Relaxed structures: Fm-3m NbC(100) on Pnma PtGe(001)

11 cells of NbC(100) on 5 of PtGe(001), with [01-3] along [1-10]; the film is strained by +0.8% and −3.8% in the plane and +0.6% along its normal. The learned potential PET-MAD placed the film on the substrate, for up to three pairs of terminations. DFT then relaxed up to 6 Å on each side of the interface, with the rest of the substrate held and the rest of the film rigid, and the same atoms of each slab alone.

The interface (66 C, 40 Ge, 66 Nb and 40 Pt atoms), relaxed in r2SCAN+rVV10:
212
Lattice="3.7128 5.7568 0 -14.8513 5.7568 0 0 0 38.4" pbc="T T F"
Ge -10.21 4.033 7.129
Ge -6.497 4.033 7.129
Ge -2.784 4.033 7.129
Ge 0.929 4.033 7.129
Ge -10.21 9.79 7.129
Pt -12.07 5.697 7.868
Pt -8.357 5.697 7.868
Pt -4.644 5.697 7.868
Pt -0.931 5.697 7.868
Pt 2.782 5.697 7.868
Pt -4.647 2.88 8.381
Pt -0.934 2.88 8.381
Pt -12.072 8.637 8.381
Pt -8.36 8.637 8.381
Pt -4.647 8.637 8.381
Ge -2.785 1.155 8.977
Ge -13.924 6.912 8.977
Ge -10.211 6.912 8.977
Ge -6.498 6.912 8.977
Ge -2.785 6.912 8.977
Ge -8.354 4.653 10.14
Ge -4.641 4.653 10.14
Ge -0.929 4.653 10.14
Ge 2.784 4.653 10.14
Ge -8.354 10.41 10.14
Pt -6.501 2.902 10.78
Pt -2.788 2.902 10.78
Pt 0.925 2.902 10.78
Pt -10.213 8.659 10.78
Pt -6.501 8.659 10.78
Pt -13.924 5.784 11.436
Pt -10.211 5.784 11.436
Pt -6.498 5.784 11.436
Pt -2.785 5.784 11.436
Pt 0.928 5.784 11.436
Ge -4.641 1.809 12.085
Ge -0.928 1.809 12.085
Ge -12.067 7.566 12.085
Ge -8.354 7.565 12.085
Ge -4.641 7.566 12.085
Ge -6.52 3.999 13.147
Ge 0.922 3.982 13.14
Ge -10.229 3.991 13.156
Ge -2.802 3.987 13.153
Ge -10.205 9.746 13.155
Pt -12.069 5.792 13.834
Pt -4.647 5.794 13.83
Pt -0.92 5.792 13.807
Pt -8.361 5.815 13.865
Pt 2.797 5.788 13.85
Pt -0.952 2.9 14.423
Pt -4.664 2.938 14.454
Pt -12.062 8.708 14.454
Pt -8.367 8.682 14.476
Pt -4.656 8.712 14.461
Ge -2.792 6.89 15.097
Ge -13.908 6.811 15.2
Ge -10.238 6.844 15.163
Ge -6.487 6.811 15.2
Ge 0.921 6.824 15.163
Ge -0.911 4.715 16.186
Ge -8.412 4.736 16.313
Ge -4.643 4.662 16.271
Ge 2.756 4.718 16.284
Ge -8.303 10.406 16.302
Pt 0.858 3.066 16.643
Pt -6.563 3.026 16.734
Pt -2.722 2.842 16.826
Pt -10.208 8.661 16.813
Pt -6.446 8.68 16.783
Pt -2.742 5.707 17.395
Pt -13.914 5.662 17.583
Pt -10.248 5.85 17.604
Pt -6.519 5.77 17.698
Pt 0.881 5.82 17.701
Ge -4.728 1.998 17.948
Ge -0.731 1.726 17.989
Ge -4.45 7.407 17.96
Ge -8.299 7.631 17.998
Ge -12.201 7.864 17.951
C -9.78 10.544 19.835
C -4.732 2.697 19.886
C -6.399 5.316 19.893
C 0.686 5.815 19.918
C -10.781 6.343 19.894
C -12.475 8.947 19.886
C -0.326 1.643 20.003
C -9.095 3.748 20.033
C -2.014 4.265 19.978
C -3.711 6.898 19.978
C -8.11 7.942 19.983
Nb -2.553 2.213 20.119
Nb -6.93 3.25 20.128
Nb 0.203 3.734 20.094
Nb -4.215 4.816 20.117
Nb 2.861 5.3 20.092
Nb -8.594 5.793 20.129
Nb -10.281 8.485 20.135
Nb -7.533 10.026 20.12
Nb -1.487 6.283 20.152
Nb -12.949 6.794 20.2
Nb -5.937 7.431 20.177
C -2.521 2.165 22.248
C 0.181 3.735 22.23
C -4.207 4.788 22.228
C 2.873 5.303 22.228
C -7.578 10.022 22.24
Nb -0.33 1.649 22.268
Nb -4.713 2.684 22.251
C -6.913 3.216 22.253
Nb -9.099 3.738 22.318
Nb -2.024 4.254 22.301
Nb -6.4 5.308 22.297
C -8.601 5.832 22.263
Nb 0.684 5.83 22.275
Nb -10.799 6.357 22.298
C -1.522 6.351 22.279
C -12.997 6.871 22.312
Nb -3.707 6.889 22.279
C -5.899 7.403 22.288
Nb -8.105 7.929 22.279
C -10.287 8.443 22.256
Nb -12.466 8.954 22.259
Nb -9.792 10.53 22.306
C -0.329 1.645 24.525
Nb -2.529 2.171 24.474
C -4.714 2.692 24.518
Nb -6.905 3.211 24.48
C -9.104 3.741 24.55
Nb 0.178 3.735 24.474
C -2.014 4.261 24.537
Nb -4.215 4.788 24.469
C -6.404 5.307 24.524
Nb 2.875 5.311 24.479
Nb -8.589 5.832 24.495
C 0.688 5.83 24.516
C -10.784 6.354 24.529
Nb -1.507 6.353 24.483
Nb -12.986 6.878 24.486
C -3.699 6.878 24.529
Nb -5.897 7.404 24.491
C -8.09 7.925 24.53
Nb -10.288 8.451 24.472
C -12.481 8.974 24.522
Nb -7.59 10.018 24.479
C -9.78 10.541 24.527
Nb -0.329 1.644 26.762
C -2.523 2.168 26.762
Nb -4.717 2.691 26.762
C -6.911 3.214 26.762
Nb -9.105 3.738 26.762
C 0.177 3.738 26.762
Nb -2.016 4.261 26.762
C -4.21 4.784 26.762
Nb -6.404 5.308 26.762
C 2.878 5.308 26.762
C -8.598 5.831 26.762
Nb 0.684 5.831 26.762
Nb -10.792 6.354 26.762
C -1.51 6.354 26.762
C -12.986 6.878 26.762
Nb -3.704 6.878 26.762
C -5.898 7.401 26.762
Nb -8.092 7.924 26.762
C -10.286 8.448 26.762
Nb -12.48 8.971 26.762
C -7.586 10.018 26.762
Nb -9.78 10.541 26.762
C -0.33 1.644 29.024
Nb -2.526 2.168 28.962
C -4.718 2.691 29.024
Nb -6.913 3.215 28.962
C -9.106 3.737 29.024
Nb 0.175 3.738 28.962
C -2.018 4.261 29.024
Nb -4.213 4.785 28.962
C -6.406 5.307 29.024
Nb 2.875 5.308 28.962
Nb -8.601 5.832 28.962
C 0.682 5.831 29.024
C -10.794 6.354 29.024
Nb -1.513 6.355 28.962
Nb -12.989 6.878 28.962
C -3.706 6.877 29.024
Nb -5.901 7.402 28.962
C -8.093 7.924 29.024
Nb -10.289 8.448 28.962
C -12.481 8.971 29.024
Nb -7.588 10.018 28.962
C -9.781 10.541 29.024
Nb -0.329 1.647 31.103
Nb -4.716 2.693 31.103
Nb -9.104 3.74 31.103
Nb -2.016 4.263 31.103
Nb -6.404 5.31 31.103
Nb 0.684 5.834 31.103
Nb -10.792 6.357 31.103
Nb -3.704 6.88 31.103
Nb -8.092 7.927 31.103
Nb -12.48 8.974 31.103
Nb -9.779 10.544 31.103
C -2.522 2.169 31.335
C -6.91 3.215 31.335
C 0.179 3.739 31.335
C -4.209 4.785 31.335
C 2.879 5.309 31.335
C -8.597 5.832 31.335
C -1.509 6.355 31.335
C -12.985 6.879 31.335
C -5.897 7.402 31.335
C -10.285 8.449 31.335
C -7.584 10.019 31.335

The strained slab of Fm-3m NbC(100) alone (66 C and 66 Nb atoms), relaxed in r2SCAN+rVV10:
132
Lattice="3.7128 5.7568 0 -14.8513 5.7568 0 0 0 25.6" pbc="T T F"
C -0.337 1.633 7.13
C -4.725 2.68 7.13
C -9.113 3.727 7.13
C -2.025 4.25 7.13
C -6.412 5.297 7.13
C 0.676 5.82 7.13
C -10.8 6.343 7.13
C -3.712 6.867 7.13
C -8.1 7.913 7.13
C -12.488 8.96 7.13
C -9.788 10.53 7.13
Nb -2.531 2.157 7.323
Nb -6.918 3.203 7.323
Nb 0.17 3.727 7.323
Nb -4.219 4.774 7.323
Nb 2.869 5.297 7.323
Nb -8.606 5.82 7.323
Nb -1.518 6.343 7.323
Nb -12.994 6.867 7.323
Nb -5.906 7.39 7.323
Nb -10.294 8.437 7.323
Nb -7.594 10.007 7.323
C -2.531 2.156 9.404
C -6.918 3.203 9.404
C 0.17 3.727 9.404
C -4.218 4.773 9.404
C 2.87 5.297 9.404
C -8.606 5.82 9.404
C -1.518 6.343 9.404
C -12.994 6.867 9.404
C -5.906 7.39 9.404
C -10.294 8.437 9.404
C -7.594 10.007 9.404
Nb -0.337 1.633 9.478
Nb -4.724 2.68 9.478
Nb -9.113 3.727 9.478
Nb -2.024 4.25 9.478
Nb -6.413 5.297 9.478
Nb 0.675 5.82 9.478
Nb -10.8 6.343 9.478
Nb -3.713 6.867 9.478
Nb -8.099 7.913 9.478
Nb -12.487 8.96 9.478
Nb -9.788 10.53 9.478
Nb -2.531 2.156 11.648
Nb -6.92 3.203 11.648
Nb 0.167 3.727 11.648
Nb -4.219 4.774 11.648
Nb 2.872 5.296 11.648
Nb -8.605 5.82 11.648
Nb -1.516 6.343 11.648
Nb -12.993 6.867 11.648
Nb -5.906 7.39 11.648
Nb -10.296 8.437 11.648
Nb -7.594 10.007 11.648
C -0.337 1.633 11.71
C -4.725 2.68 11.71
C -9.113 3.726 11.71
C -2.024 4.25 11.71
C -6.412 5.296 11.71
C 0.676 5.82 11.71
C -10.8 6.343 11.71
C -3.712 6.867 11.71
C -8.1 7.913 11.71
C -12.487 8.96 11.71
C -9.788 10.53 11.71
Nb -0.337 1.633 13.934
C -2.53 2.156 13.934
Nb -4.724 2.68 13.934
C -6.918 3.203 13.934
Nb -9.112 3.726 13.934
C 0.17 3.726 13.934
Nb -2.024 4.25 13.934
C -4.218 4.773 13.934
Nb -6.412 5.296 13.934
C 2.87 5.296 13.934
C -8.606 5.82 13.934
Nb 0.676 5.82 13.934
Nb -10.8 6.343 13.934
C -1.518 6.343 13.934
C -12.994 6.867 13.934
Nb -3.712 6.867 13.934
C -5.906 7.39 13.934
Nb -8.1 7.913 13.934
C -10.294 8.437 13.934
Nb -12.488 8.96 13.934
C -7.593 10.007 13.934
Nb -9.787 10.53 13.934
Nb -2.533 2.157 16.135
Nb -6.921 3.204 16.135
Nb 0.167 3.727 16.135
Nb -4.221 4.774 16.135
Nb 2.867 5.297 16.135
Nb -8.609 5.82 16.135
Nb -1.521 6.344 16.135
Nb -12.997 6.867 16.135
Nb -5.909 7.391 16.135
Nb -10.296 8.437 16.135
Nb -7.596 10.007 16.135
C -0.338 1.633 16.196
C -4.726 2.679 16.196
C -9.114 3.726 16.196
C -2.026 4.249 16.196
C -6.414 5.296 16.196
C 0.675 5.819 16.196
C -10.801 6.343 16.196
C -3.713 6.866 16.196
C -8.101 7.913 16.196
C -12.489 8.959 16.196
C -9.789 10.53 16.196
Nb -0.336 1.635 18.276
Nb -4.724 2.682 18.276
Nb -9.112 3.729 18.276
Nb -2.024 4.252 18.276
Nb -6.412 5.299 18.276
Nb 0.676 5.822 18.276
Nb -10.8 6.346 18.276
Nb -3.712 6.869 18.276
Nb -8.1 7.916 18.276
Nb -12.487 8.962 18.276
Nb -9.787 10.532 18.276
C -2.529 2.157 18.507
C -6.917 3.204 18.507
C 0.171 3.727 18.507
C -4.217 4.774 18.507
C 2.871 5.297 18.507
C -8.605 5.821 18.507
C -1.517 6.344 18.507
C -12.993 6.867 18.507
C -5.905 7.391 18.507
C -10.293 8.437 18.507
C -7.592 10.008 18.507
